Relaxed surfaces of Ti2Ge3Ga (Pmma)

Miller indices refer to the conventional cell with roughly a = 3.7 Å, b = 3.7 Å, c = 14.3 Å. A slab's termination, or an adsorbate's site, needn't be the most stable one. Unless it was free, the lattice is the bulk crystal's, which may come from another functional.

A (001) slab (2 Ga, 6 Ge and 4 Ti atoms), relaxed in r2SCAN:
12
Lattice="3.6594 0 0 0 3.6691 0 0 0 27.0549" pbc="T T F"
Ge 1.83 0.917 7.39
Ti 0 2.752 7.848
Ge 0 0.917 9.956
Ga 1.83 2.752 9.977
Ti 1.83 0.917 12.088
Ge 0 2.752 12.614
Ge 0 0.917 14.441
Ti 1.83 2.752 14.967
Ga 1.83 0.917 17.078
Ge 0 2.752 17.099
Ti 0 0.917 19.207
Ge 1.83 2.752 19.665

A (113) slab (10 Ga, 30 Ge and 20 Ti atoms), relaxed in r2SCAN:
60
Lattice="5.182 0 0 2.5704 16.1719 0 0 0 24.0465" pbc="T T F"
Ge 3.124 0.506 7.23
Ge 3.258 5.475 7.152
Ge 7 13.632 7.23
Ga 0.522 0.255 7.329
Ga 2.118 8.256 7.32
Ge 4.7 8.603 7.281
Ge 4.621 3.313 7.371
Ge 3.178 11.479 7.454
Ti 2.042 3.005 7.587
Ti 5.801 11.075 7.604
Ti 5.862 5.858 7.662
Ti 4.421 13.95 7.737
Ge 5.823 4.184 9.631
Ga 4.552 7.205 9.609
Ti 3.226 9.674 9.62
Ga 5.829 15.31 9.586
Ti 4.551 1.629 9.675
Ge 1.976 7.139 9.691
Ge 4.469 12.265 9.687
Ge 3.215 15.277 9.74
Ti 3.272 4.64 9.822
Ge 1.961 1.907 9.855
Ge 5.812 10.006 9.876
Ti 7.098 12.769 9.88
Ti 1.935 0.33 11.914
Ge 3.221 2.982 11.899
Ti 5.81 8.375 11.879
Ge 1.909 11.063 11.913
Ga 1.947 5.911 12.005
Ge 4.536 5.877 12.008
Ga 3.194 13.997 12.042
Ge 5.787 14.031 12.038
Ge 4.531 0.754 12.147
Ti 0.635 3.406 12.132
Ge 3.232 8.845 12.134
Ti 4.513 11.533 12.168
Ge 0.609 1.829 14.191
Ti 3.225 7.139 14.167
Ge 4.511 9.902 14.171
Ti 7.051 15.268 14.224
Ge 1.926 4.631 14.306
Ti 3.201 2.107 14.372
Ge 5.854 7.643 14.36
Ti 1.915 10.234 14.427
Ga 5.771 12.703 14.437
Ge 3.165 12.769 14.356
Ge 4.5 15.724 14.415
Ga 4.494 4.598 14.46
Ti 5.902 5.958 16.309
Ti 4.522 8.834 16.442
Ti 4.46 14.05 16.385
Ti 0.529 0.731 16.46
Ge 1.963 8.429 16.592
Ge 3.132 0.423 16.676
Ga 2.049 3.481 16.717
Ga 3.023 11.652 16.727
Ge 4.629 3.231 16.816
Ge 3.323 6.276 16.816
Ge 5.623 11.305 16.766
Ge 7.065 14.433 16.895

A (111) slab (10 Ga, 30 Ge and 20 Ti atoms), relaxed in r2SCAN:
60
Lattice="5.182 0 0 2.5842 14.4161 0 0 0 27.4499" pbc="T T F"
Ga 4.688 3.802 7.477
Ge 2.05 4.182 7.506
Ge 0.6 1.214 7.997
Ge 1.84 8.469 8.056
Ti 3.192 1.764 8.374
Ti 4.448 8.785 8.444
Ge 3.233 6.375 8.795
Ge 4.61 13.627 8.836
Ti 5.841 5.913 9.057
Ti 7.216 13.371 9.152
Ge 3.268 10.937 9.514
Ga 5.874 10.891 9.521
Ga 1.889 3.575 9.973
Ge 4.494 3.571 10.022
Ge 3.218 0.733 10.742
Ti 0.661 1.244 10.809
Ge 4.504 7.886 10.764
Ti 1.939 8.422 10.79
Ti 3.239 5.454 11.56
Ti 4.561 12.731 11.551
Ge 5.847 5.898 11.662
Ge 7.154 13.137 11.668
Ga 3.257 10.354 12.229
Ge 5.84 10.398 12.239
Ge 1.918 3.073 12.569
Ga 4.501 3.125 12.591
Ge 0.645 0.334 13.286
Ge 1.936 7.53 13.257
Ti 3.234 0.811 13.374
Ti 4.532 8.047 13.352
Ti 5.846 4.972 14.098
Ti 7.143 12.208 14.076
Ge 3.26 5.489 14.193
Ge 4.55 12.685 14.164
Ge 3.277 9.946 14.881
Ga 5.877 9.894 14.859
Ge 4.538 2.621 15.211
Ga 1.939 2.665 15.221
Ge 4.53 7.121 15.788
Ge 5.808 14.298 15.782
Ti 0.635 0.288 15.899
Ti 1.957 7.565 15.89
Ti 4.534 11.775 16.641
Ti 3.257 4.597 16.66
Ge 5.874 5.133 16.686
Ge 7.16 12.286 16.708
Ge 5.884 9.448 17.427
Ga 3.307 9.444 17.477
Ge 1.927 2.083 17.936
Ga 4.504 2.128 17.929
Ti 5.746 14.064 18.298
Ti 4.537 7.106 18.393
Ge 3.17 13.808 18.614
Ge 1.963 6.644 18.655
Ti 5.93 4.234 19.006
Ti 7.185 11.255 19.076
Ge 3.356 4.55 19.394
Ge 4.595 11.805 19.453
Ge 3.146 8.837 19.944
Ga 5.689 9.217 19.973

A (112) slab (10 Ga, 30 Ge and 20 Ti atoms), relaxed in r2SCAN with the first 24 atoms held:
60
Lattice="5.182 0 0 -0.0137 15.0985 0 0 0 26.5593" pbc="T T F"
Ge 4.519 9.519 11.001
Ti 1.928 10.012 11.181
Ti 3.227 6.865 11.41
Ge 0.636 7.358 11.59
Ge 1.935 4.426 11.898
Ga 4.526 4.454 11.908
Ge 0.643 1.525 12.217
Ti 3.234 2.004 12.392
Ti 4.519 13.984 12.632
Ge 1.928 14.463 12.807
Ga 3.227 11.534 13.116
Ge 0.636 11.561 13.126
Ge 1.935 8.63 13.434
Ti 4.526 9.123 13.615
Ti 0.643 5.975 13.844
Ge 3.234 6.469 14.024
Ge 4.533 3.537 14.332
Ga 1.942 3.565 14.342
Ge 3.24 0.635 14.651
Ti 0.649 1.115 14.826
Ti 1.935 13.094 15.066
Ge 4.526 13.574 15.241
Ga 0.643 10.644 15.55
Ge 3.234 10.672 15.56
Ge 0.734 3.349 7.26
Ge 2.032 1.163 7.743
Ti 3.332 3.592 7.699
Ti 4.642 0.891 7.992
Ge 0.516 13.462 7.961
Ga 3.097 13.254 8.1
Ge 1.819 10.411 8.412
Ti 4.422 10.848 8.841
Ge 3.178 8.332 8.967
Ge 4.581 5.453 9.131
Ti 0.616 7.891 9.154
Ga 1.981 5.37 9.307
Ge 3.274 2.381 9.87
Ti 0.708 2.821 9.978
Ti 1.965 14.933 10.224
Ge 4.569 0.131 10.378
Ga 0.647 12.469 10.493
Ge 3.214 12.455 10.644
Ge 4.507 7.837 15.864
Ti 1.907 8.188 16.036
Ti 3.215 5.106 16.299
Ge 0.65 5.63 16.408
Ge 1.937 2.667 16.742
Ga 4.519 2.632 16.783
Ti 3.227 0.178 17.236
Ti 4.556 12.226 17.395
Ge 0.612 14.771 17.426
Ge 2.012 12.677 17.799
Ge 0.486 9.627 18.134
Ga 3.097 9.843 18.052
Ti 4.468 7.096 18.272
Ge 1.901 6.726 18.488
Ti 0.658 4.205 18.585
Ga 1.832 1.637 19.082
Ge 3.27 4.61 19.058
Ge 4.444 1.914 19.218

A (110) slab (8 Ga, 24 Ge and 16 Ti atoms), relaxed in r2SCAN:
48
Lattice="5.182 0 0 0 14.1813 0 0 0 23.7685" pbc="T T F"
Ge 1.947 13.244 7.225
Ge 4.443 7.994 7.271
Ga 1.958 3.54 7.529
Ge 4.553 3.512 7.498
Ti 1.863 8.398 7.598
Ti 4.558 12.92 7.583
Ge 0.695 10.702 8.243
Ge 3.23 1.016 8.317
Ge 0.661 6.072 8.339
Ga 3.288 10.619 8.315
Ti 0.64 1.384 8.672
Ti 3.276 5.67 8.67
Ga 4.504 3.556 10.044
Ge 1.898 7.93 10.042
Ti 4.514 8.464 9.978
Ti 1.965 12.837 9.972
Ge 4.53 13.332 10.032
Ge 1.918 3.519 10.094
Ga 0.687 10.61 10.986
Ge 3.276 10.685 11.025
Ge 0.672 0.975 11.239
Ti 3.246 1.4 11.192
Ti 0.671 5.655 11.196
Ge 3.284 6.115 11.234
Ge 4.51 8.066 12.534
Ge 1.94 13.207 12.529
Ti 1.94 8.527 12.573
Ti 4.548 12.781 12.577
Ge 4.518 3.496 12.744
Ga 1.924 3.571 12.782
Ge 3.264 0.849 13.736
Ge 0.714 6.251 13.727
Ga 3.29 10.625 13.725
Ge 0.693 10.662 13.674
Ti 0.646 1.345 13.796
Ti 3.28 5.718 13.791
Ti 4.518 8.512 15.098
Ti 1.972 12.798 15.097
Ge 1.951 8.11 15.429
Ge 1.917 3.479 15.526
Ga 4.506 3.562 15.454
Ge 4.564 13.165 15.452
Ti 3.236 1.261 16.185
Ti 0.749 5.784 16.171
Ga 0.654 10.641 16.239
Ge 3.241 10.669 16.27
Ge 0.664 0.938 16.544
Ge 3.351 6.188 16.497
